Relaxed structures from a DFT study of antisite disorder in Ni5Al3 (Cmmm); long-range order parameter 0.00, where 1 is ordered and 0 random

They can include metastable forms, forms that only their symmetry keeps from distorting, and reference structures, such as a clean host or a free molecule. Many lattices were held, and may come from another functional. Learned potentials proposed many of the starting structures, and made any amorphous part.

A periodic cell (72 Al and 120 Ni atoms), relaxed in PBEsol with the lattice free:
192
Lattice="7.1384 7.1847 -7.2068 -10.7428 3.618 -7.212 -3.5982 10.8065 7.2109" pbc="T T T"
Ni -1.862 10.794 -12.652
Al -3.652 10.901 -10.928
Al -5.294 8.984 -10.803
Ni -5.317 12.631 -10.78
Al -1.776 9.122 -10.725
Al -5.202 16.249 -10.518
Ni -7.178 12.585 -9.109
Ni -1.837 7.182 -8.963
Al 3.472 8.682 -8.987
Ni -3.585 9.016 -9.048
Ni -0.115 8.954 -9.009
Ni -5.379 10.748 -9.013
Al 1.443 10.696 -9.045
Ni -1.844 10.878 -9.026
Ni -5.317 14.406 -8.982
Al -7.129 8.95 -8.915
Al -3.641 12.594 -8.937
Ni -5.388 17.997 -8.886
Al -5.179 7.146 -8.712
Al -3.493 14.651 -7.358
Ni -3.592 10.763 -7.25
Ni -0.134 10.902 -7.256
Ni 1.785 12.475 -7.276
Al -7.124 14.237 -7.347
Ni -5.334 5.364 -7.173
Ni 3.582 7.096 -7.197
Ni -7.234 7.257 -7.199
Al -0.219 7.274 -7.206
Ni 1.712 8.959 -7.206
Ni -5.353 9.079 -7.177
Ni -1.873 9.056 -7.241
Ni -5.304 12.667 -7.183
Ni -1.782 12.698 -7.229
Ni -5.419 16.183 -7.227
Ni -7.198 18.022 -7.207
Ni -5.451 19.792 -7.244
Ni -7.176 21.579 -7.184
Ni -9.058 5.449 -7.15
Ni -1.826 5.427 -7.088
Ni -3.493 7.219 -7.063
Al -8.936 9.006 -7.117
Al 3.528 10.607 -7.15
Al -7.034 11.009 -7.032
Al -5.509 7.22 -5.556
Al -0.128 9.277 -5.591
Al -3.535 12.516 -5.621
Al -5.483 3.67 -5.486
Ni -7.224 5.397 -5.498
Al 1.882 7.169 -5.49
Ni 5.387 7.158 -5.459
Al -1.516 14.543 -5.48
Ni -8.886 14.561 -5.473
Ni -3.616 16.172 -5.47
Al -7.087 16.284 -5.471
Al -8.933 18.116 -5.482
Ni -10.689 5.421 -5.418
Ni -3.574 5.354 -5.374
Ni 0.045 5.421 -5.422
Ni 3.616 5.367 -5.382
Ni -10.756 8.999 -5.412
Ni -3.562 9.043 -5.391
Ni 3.605 8.956 -5.389
Ni -7.191 9.071 -5.368
Ni -8.957 10.772 -5.398
Ni 1.769 10.811 -5.407
Ni -1.884 10.878 -5.397
Ni -0.006 12.549 -5.412
Al -5.369 14.401 -5.45
Ni 1.671 14.366 -5.362
Ni -5.366 18.023 -5.407
Al -8.918 7.219 -5.311
Ni -1.765 7.26 -5.279
Al 5.52 10.679 -5.3
Ni -5.34 10.844 -5.341
Al -10.478 12.566 -5.325
Al 3.315 12.619 -5.296
Ni -7.234 12.735 -5.311
Ni -7.158 19.785 -5.337
Ni -7.16 3.533 -3.734
Al -3.652 3.477 -3.738
Al -1.694 5.2 -3.7
Al -3.705 7.189 -3.734
Al 3.757 7.279 -3.651
Ni -5.403 9.026 -3.669
Al 1.732 9.072 -3.747
Ni -5.409 16.086 -3.655
Ni -1.892 19.704 -3.675
Ni 0.092 3.521 -3.62
Ni -5.417 5.347 -3.607
Al -8.723 5.361 -3.576
Ni 1.845 5.53 -3.553
Al -0.053 7.111 -3.589
Ni -7.129 7.214 -3.647
Ni -8.969 9.05 -3.607
Al -1.77 9.078 -3.563
Ni -7.253 10.782 -3.615
Al -3.678 10.818 -3.609
Ni -0.019 10.757 -3.63
Ni -10.741 10.87 -3.571
Al -3.522 14.433 -3.6
Ni 0.007 14.424 -3.552
Ni -1.858 16.25 -3.641
Ni -8.985 16.497 -3.564
Al -3.656 17.906 -3.581
Ni -10.602 7.2 -3.527
Al 3.652 10.756 -3.504
Al -5.63 12.521 -3.495
Ni -8.957 12.618 -3.5
Al -1.568 12.567 -3.472
Ni 1.702 12.603 -3.53
Al -10.528 14.557 -3.534
Ni 1.756 16.22 -3.543
Al -6.992 17.923 -3.502
Al -7.429 14.51 -3.411
Al -0.01 16.356 -1.96
Ni -1.955 3.467 -1.917
Ni -5.368 7.148 -1.887
Ni -2.025 7.188 -1.88
Al -7.139 9.021 -1.856
Al 1.645 10.756 -1.889
Ni -3.645 12.611 -1.949
Ni -5.416 14.31 -1.869
Al 0.136 1.665 -1.825
Ni 1.729 3.654 -1.8
Al -3.631 5.318 -1.828
Ni -0.033 5.421 -1.836
Ni -7.14 5.467 -1.803
Ni -8.867 7.217 -1.816
Al 1.804 7.303 -1.772
Ni -0.054 8.917 -1.811
Ni -10.577 9.109 -1.799
Al -3.881 9.077 -1.77
Ni -1.867 10.772 -1.808
Ni -8.931 10.85 -1.779
Ni -5.435 10.869 -1.766
Ni 3.535 12.573 -1.802
Ni 1.779 14.435 -1.822
Ni -1.809 14.51 -1.79
Ni -10.711 12.598 -1.717
Ni -7.248 12.585 -1.728
Ni 0.014 12.609 -1.663
Ni -12.498 14.375 -1.744
Ni -9.041 14.445 -1.663
Al -3.85 16.098 -1.722
Ni -7.104 16.206 -1.71
Ni 3.49 16.188 -1.732
Ni -2.011 17.864 -1.717
Al -10.882 16.251 -1.557
Al -0.153 3.645 -0.168
Al -2.033 12.68 -0.162
Al -0.157 7.075 -0.1
Ni -7.051 7.167 -0.05
Al -1.888 9.023 -0.101
Al 1.856 12.667 -0.117
Al -7.065 14.386 -0.053
Al -0.02 14.456 -0.078
Ni -1.739 1.761 0.007
Al -3.861 7.156 -0.023
Ni -5.469 9.01 0.012
Ni 1.755 9.017 -0.013
Ni -8.813 9.052 -0.029
Ni -10.7 10.771 -0.016
Ni -3.609 10.766 0.037
Al -0.017 10.802 0
Ni -7.131 10.863 -0.022
Ni -8.992 12.615 0.027
Ni -5.355 12.59 -0.029
Ni -10.832 14.4 0.024
Ni -3.711 14.41 -0.019
Al -1.9 16.126 0.025
Ni 1.76 16.21 -0.021
Ni -2.024 5.353 0.081
Al -10.865 12.601 1.614
Ni -0.004 12.652 1.638
Al -8.812 10.74 1.707
Ni -5.406 10.857 1.73
Ni -7.177 12.66 1.719
Ni -1.884 14.369 1.705
Ni -7.041 9.069 1.84
Ni -3.595 12.619 1.75
Ni -5.317 14.365 1.784
Al -1.786 7.126 1.898
Al -3.871 9.032 1.876
Al -1.911 10.935 1.903
Ni -7.135 10.853 3.525
Al -5.293 12.499 3.454
Al -0.288 14.359 3.466
Ni -3.549 7.209 3.615
Ni -3.572 10.712 3.627
Ni -1.732 12.525 3.643
Al -1.819 8.949 3.918
Ni -5.306 10.839 5.412

A periodic cell (72 Al and 120 Ni atoms), relaxed in PBEsol with the lattice free:
192
Lattice="-0.0033 0.0015 -10.7309 -14.274 -0.0421 -0.0037 0.0482 14.5343 -0.0022" pbc="T T T"
Al -10.942 0.089 -10.675
Ni -0.063 0.064 -10.727
Ni 0.003 3.65 -10.675
Al 0.019 7.489 -10.686
Ni -8.942 9.043 -10.73
Ni -5.222 9.052 -10.671
Al -12.735 12.735 -10.73
Al -9.104 1.83 -10.613
Ni -5.309 1.854 -10.62
Al -7.125 3.639 -10.616
Al -8.974 5.481 -10.608
Al -10.663 10.744 -10.647
Al -7.307 12.639 -9.256
Al -5.235 10.978 -9.184
Ni -3.536 5.463 -9.101
Al -5.227 14.342 -9.054
Al -7.121 1.645 -8.968
Al -14.013 1.719 -8.951
Ni -10.863 1.826 -8.973
Ni -1.68 7.151 -8.971
Al -8.968 7.411 -8.985
Al -7.21 9.234 -9.003
Ni -12.501 10.858 -9.016
Ni -8.895 3.553 -8.898
Ni -12.442 3.676 -8.915
Al -14.11 5.399 -8.94
Ni -10.68 5.503 -8.915
Ni -12.498 7.234 -8.877
Al -5.353 7.299 -8.906
Ni -10.789 9.016 -8.94
Al -3.221 9.109 -8.936
Ni -0.012 9.15 -8.92
Ni -9.029 10.928 -8.908
Ni -1.69 10.979 -8.914
Ni -14.196 12.608 -8.875
Al -10.771 12.715 -8.883
Ni -3.499 12.66 -8.911
Ni -12.466 14.406 -8.887
Ni -8.887 14.481 -8.93
Al -3.454 1.705 -8.798
Al -5.192 3.676 -8.832
Al -1.794 3.689 -8.781
Ni -7.004 5.392 -8.846
Al -1.621 14.296 -8.839
Ni -6.985 10.966 -7.284
Al -9.224 1.735 -7.22
Ni -1.636 1.793 -7.196
Al -9.002 5.497 -7.184
Ni -7.119 7.324 -7.182
Ni -3.514 7.336 -7.183
Al -0.021 7.453 -7.152
Ni -14.225 -0.033 -7.118
Ni -12.388 1.79 -7.117
Ni -10.672 3.613 -7.114
Al -7.172 3.611 -7.06
Ni -3.549 3.587 -7.107
Al -12.24 5.39 -7.074
Ni -1.573 5.406 -7.089
Ni -12.593 9.084 -7.144
Ni -8.872 9.114 -7.141
Ni -1.702 9.186 -7.107
Al -10.853 10.671 -7.119
Ni -14.233 10.885 -7.136
Al -3.327 11.004 -7.061
Ni -12.489 12.601 -7.139
Al -8.927 12.582 -7.138
Ni -1.652 12.716 -7.058
Ni -10.667 14.409 -7.146
Ni -3.492 14.478 -7.134
Al -14.103 3.454 -6.994
Al -10.76 7.527 -7.027
Al -5.252 12.672 -6.955
Al -7.146 14.486 -6.977
Al -5.209 5.556 -6.913
Al -5.367 9.091 -6.938
Al -5.238 1.725 -6.826
Ni -7.271 5.466 -5.457
Al -12.453 0.029 -5.436
Ni -7.399 1.788 -5.412
Ni -5.377 3.589 -5.399
Ni -3.416 5.503 -5.355
Ni -8.913 7.315 -5.363
Ni -1.703 7.336 -5.448
Ni -3.469 9.19 -5.431
Ni -5.321 10.874 -5.361
Ni -10.731 12.528 -5.37
Ni -14.178 12.735 -5.397
Ni -7.212 12.68 -5.394
Ni -3.423 1.692 -5.332
Ni -14.261 1.76 -5.295
Ni -10.683 1.804 -5.318
Al -1.879 3.546 -5.25
Ni -12.424 3.627 -5.331
Ni -10.685 5.53 -5.309
Ni -12.511 7.253 -5.349
Ni -5.317 7.349 -5.3
Ni -7.115 9.017 -5.312
Ni -14.215 9.056 -5.309
Ni -10.716 9.093 -5.288
Al -8.701 10.747 -5.296
Ni -12.573 10.84 -5.335
Ni -3.409 12.708 -5.315
Ni -5.302 14.416 -5.326
Ni -1.665 14.519 -5.349
Al -9.07 3.735 -5.195
Al -14.224 5.481 -5.2
Al -1.547 10.922 -5.2
Al -9.118 14.309 -5.184
Al -5.408 5.421 -3.938
Al -5.295 1.671 -3.819
Al -3.371 7.474 -3.789
Al -10.742 10.788 -3.651
Al -5.326 12.638 -3.716
Ni -14.242 -0.011 -3.596
Al -9.067 1.735 -3.583
Ni -12.452 1.797 -3.573
Ni -14.223 3.577 -3.606
Ni -3.627 3.61 -3.621
Ni -12.468 5.418 -3.59
Ni -8.955 5.511 -3.562
Ni -1.685 5.489 -3.621
Ni -10.714 7.255 -3.582
Ni -7.113 7.285 -3.587
Ni -0.028 7.335 -3.622
Ni -8.941 9.009 -3.588
Ni -12.475 9.053 -3.563
Ni -5.327 9.149 -3.606
Ni -1.675 9.113 -3.566
Ni -3.522 10.844 -3.614
Al -12.681 12.67 -3.57
Ni -1.617 12.734 -3.599
Ni -7.194 14.482 -3.588
Ni -3.433 14.457 -3.594
Ni -1.744 1.77 -3.532
Ni -7.14 3.51 -3.514
Ni -10.778 3.591 -3.523
Ni -14.181 10.82 -3.485
Ni -7.078 10.882 -3.54
Ni -8.944 12.577 -3.505
Ni -10.811 14.459 -3.508
Al -3.421 5.44 -2.072
Ni -14.164 1.795 -1.914
Ni -3.563 1.804 -1.899
Al -5.32 3.546 -1.92
Al -9.015 3.612 -1.88
Ni -1.751 3.663 -1.892
Ni -14.231 5.403 -1.871
Al -10.792 5.463 -1.869
Al -7.223 5.546 -1.947
Al -12.629 7.25 -1.939
Al -5.326 7.487 -1.899
Ni -3.485 9.107 -1.863
Ni -1.704 10.847 -1.873
Al -3.379 12.544 -1.891
Ni -5.271 14.411 -1.926
Ni -1.691 14.498 -1.855
Al -6.997 1.608 -1.779
Ni -10.695 1.756 -1.754
Ni -12.521 3.623 -1.784
Ni -8.924 7.213 -1.76
Ni -1.711 7.253 -1.828
Al -10.633 8.916 -1.79
Ni -14.233 9.05 -1.837
Al -7.278 9.168 -1.806
Ni -9.068 10.841 -1.783
Ni -5.256 10.846 -1.781
Al -10.762 12.661 -1.833
Ni -0.037 12.691 -1.758
Al -8.937 14.422 -1.813
Ni -12.53 14.474 -1.762
Ni -12.387 10.859 -1.742
Al -7.101 12.558 -1.714
Al -1.578 1.821 -0.314
Al -3.518 14.512 -0.257
Ni -7.168 -0.021 -0.069
Ni -12.54 1.874 -0.088
Al -3.497 3.517 -0.125
Al -1.613 5.405 -0.138
Al -3.361 7.374 -0.087
Ni -1.756 9.113 -0.086
Ni -9.123 12.72 -0.079
Ni -5.248 12.687 -0.094
Ni -10.729 3.705 -0.038
Ni -12.528 5.486 -0.049
Al -5.341 5.534 -0.045
Ni -10.772 7.2 -0.023
Ni -7.078 7.259 -0.027
Ni -12.447 9.018 -0.011
Ni -7.164 10.82 -0.049
Al -0.076 10.778 -0.04
Ni -3.423 10.887 -0.04
Ni -1.743 12.731 -0.013

A periodic cell (72 Al and 120 Ni atoms), relaxed in PBEsol with the lattice free:
192
Lattice="10.8303 -3.5669 7.0988 -10.8346 -3.5507 7.1134 3.6253 -10.7863 -7.1616" pbc="T T T"
Ni 5.267 -10.798 -5.415
Ni 2.071 -10.853 -5.179
Al -0.004 -10.862 -3.77
Al 1.88 -8.89 -3.619
Ni 5.453 -12.568 -3.502
Ni 8.954 -12.543 -3.487
Al 3.782 -10.769 -3.469
Ni 7.191 -10.719 -3.505
Ni 5.386 -8.928 -3.523
Al 1.915 -12.666 -3.329
Al -3.637 -12.576 -1.958
Ni 1.772 -10.704 -1.973
Ni -0.137 -12.666 -1.851
Al -1.835 -10.712 -1.902
Al 0.059 -5.471 -1.926
Al 7.246 -12.559 -1.798
Ni 10.866 -12.578 -1.788
Ni 8.988 -10.836 -1.787
Ni 1.915 -7.15 -1.786
Al 5.505 -10.727 -1.681
Al 0.197 -8.889 -1.722
Ni 3.649 -8.903 -1.732
Al 1.751 -3.625 -1.697
Ni 3.707 -12.527 -1.608
Ni -5.46 -12.566 -0.307
Al 1.65 -12.519 -0.202
Ni -3.613 -14.297 -0.064
Ni 9.051 -12.631 -0.07
Ni -3.532 -10.758 -0.077
Ni 10.801 -10.774 -0.061
Ni -0.118 -10.718 -0.103
Al 3.427 -10.593 -0.088
Ni -0.001 -7.118 -0.062
Al -1.812 -12.616 -0.037
Ni 12.692 -12.557 -0.006
Ni 7.271 -10.662 -0.045
Ni 1.803 -8.879 0.04
Ni 9.023 -8.944 0.014
Al -1.825 -8.82 0.026
Al 5.479 -8.612 0.027
Ni 3.595 -7.091 -0.018
Al -1.818 -5.505 0.011
Ni 1.868 -5.403 -0.041
Ni 5.412 -5.42 0.036
Ni -0.028 -3.712 -0.005
Ni 1.888 -1.861 0.03
Ni 3.731 -14.359 0.061
Al 7.286 -14.411 0.091
Al 11.042 -14.441 0.131
Al 3.669 -3.682 0.15
Ni 5.545 -12.559 0.216
Al -7.01 -12.414 1.574
Ni -5.382 -10.654 1.631
Ni -5.434 -7.085 1.619
Ni 9.082 -14.447 1.702
Ni 1.714 -14.341 1.684
Al 3.575 -12.603 1.692
Ni 10.875 -12.553 1.703
Ni 0.006 -12.526 1.706
Al -1.816 -10.812 1.747
Ni 1.848 -10.816 1.734
Ni 9.132 -10.712 1.731
Al 5.562 -10.573 1.727
Ni -0.035 -9.036 1.704
Ni 3.651 -8.941 1.708
Ni 7.3 -8.882 1.732
Ni 1.843 -7.174 1.714
Ni -3.598 -5.342 1.686
Al 0.247 -5.32 1.746
Al 0.212 -1.947 1.742
Ni -1.821 -14.26 1.769
Al -3.882 -12.616 1.751
Al 7.496 -12.469 1.835
Al -3.798 -8.786 1.755
Ni -1.808 -7.162 1.782
Ni 5.412 -7.08 1.813
Ni 7.236 -5.357 1.789
Al -1.759 -3.622 1.836
Ni 3.603 -5.442 1.851
Ni 1.944 -3.603 1.854
Ni 5.336 -3.622 1.928
Al 5.385 -14.458 2.013
Ni 5.442 -12.404 3.279
Ni -1.836 -12.523 3.435
Ni -3.642 -10.685 3.393
Ni 7.251 -10.698 3.431
Ni 1.83 -8.934 3.437
Al -7.088 -7.351 3.415
Al 0.075 -7.278 3.362
Al 7.332 -7.075 3.412
Ni -5.474 -5.423 3.429
Ni 1.695 -16.087 3.493
Ni 7.288 -14.353 3.466
Ni -0.084 -14.311 3.547
Ni 3.506 -14.342 3.465
Al 1.742 -12.683 3.545
Ni 9.21 -12.613 3.494
Ni 10.881 -10.773 3.467
Al 0.066 -10.63 3.523
Ni -8.994 -8.939 3.538
Ni 9.073 -8.944 3.472
Ni 5.435 -8.831 3.497
Ni 3.575 -7.19 3.529
Ni -3.573 -7.027 3.486
Ni -1.697 -5.405 3.533
Ni 0.08 -3.505 3.548
Al 3.593 -10.559 3.599
Al -7.026 -10.52 3.628
Ni -5.292 -8.893 3.562
Al -1.972 -8.917 3.562
Ni 1.794 -5.434 3.575
Ni 5.408 -5.397 3.581
Ni 9.08 -5.409 3.61
Al -3.675 -3.787 3.612
Ni 3.592 -3.574 3.618
Ni 7.233 -3.633 3.559
Al 5.388 -14.197 5.028
Al 8.983 -10.845 5.021
Ni 3.632 -12.469 5.093
Al 3.412 -16.075 5.163
Ni 7.205 -12.512 5.181
Al -3.429 -12.368 5.231
Ni -1.813 -10.653 5.217
Ni 5.421 -10.721 5.202
Al 7.161 -9.028 5.167
Ni -0.093 -8.823 5.248
Al -5.302 -7.121 5.239
Al 3.512 -5.315 5.191
Al 0.072 -5.155 5.22
Al 5.605 -3.607 5.239
Ni 1.698 -14.35 5.285
Al -0.277 -12.667 5.284
Ni 1.687 -10.712 5.267
Ni -5.318 -10.638 5.331
Al 1.836 -7.417 5.335
Al 5.274 -7.151 5.284
Ni -7.276 -5.649 5.26
Ni 7.258 -5.439 5.316
Ni 10.813 -5.448 5.336
Al -5.632 -3.882 5.283
Ni 8.976 -3.611 5.299
Ni 3.623 -8.959 5.367
Ni -3.611 -8.895 5.382
Ni -7.163 -8.795 5.377
Ni 8.996 -7.285 5.357
Al -1.855 -7.125 5.363
Ni -3.562 -5.434 5.446
Ni -1.81 -3.636 5.42
Ni 1.876 -3.534 5.48
Al 1.969 -12.56 6.779
Ni 3.678 -14.307 6.894
Al 5.291 -12.412 6.942
Al -0.187 -10.641 6.94
Ni 3.568 -10.693 6.971
Ni 7.231 -10.728 6.966
Ni 5.5 -8.915 6.964
Ni 3.549 -7.014 7.033
Al 10.674 -3.686 7.044
Ni -3.498 -10.631 7.126
Ni -1.846 -8.831 7.144
Ni -0.026 -7.087 7.051
Al 7.141 -7.023 7.134
Ni 9.07 -5.491 7.126
Ni 5.372 -5.313 7.055
Al -3.69 -3.678 7.106
Ni 1.724 -9.035 7.158
Ni -5.488 -5.398 7.185
Al -1.627 -5.262 7.228
Al -3.782 -7.214 7.26
Al 1.699 -5.461 7.287
Al 3.718 -8.8 8.626
Al 1.712 -14.196 8.741
Ni 3.586 -12.561 8.735
Ni 0.018 -12.456 8.762
Al 1.799 -10.899 8.783
Ni -1.743 -10.687 8.836
Ni 5.406 -7.095 8.837
Al -0.056 -8.892 8.85
Ni 1.758 -7.224 8.923
Ni 3.567 -5.391 8.919
Ni 7.316 -5.504 9.036
Ni -0.037 -5.408 9.031
Al -7.235 -5.187 9.011
Al -1.812 -7.142 9.107
Al -3.858 -5.306 9.147
Ni 0.022 -10.696 10.608
Al 1.793 -8.931 10.628
Ni 3.55 -7.214 10.616
Ni 5.36 -5.44 10.627
Ni 0.017 -7.203 10.744
Ni 1.765 -5.472 10.794
Al 1.88 -7.302 12.52
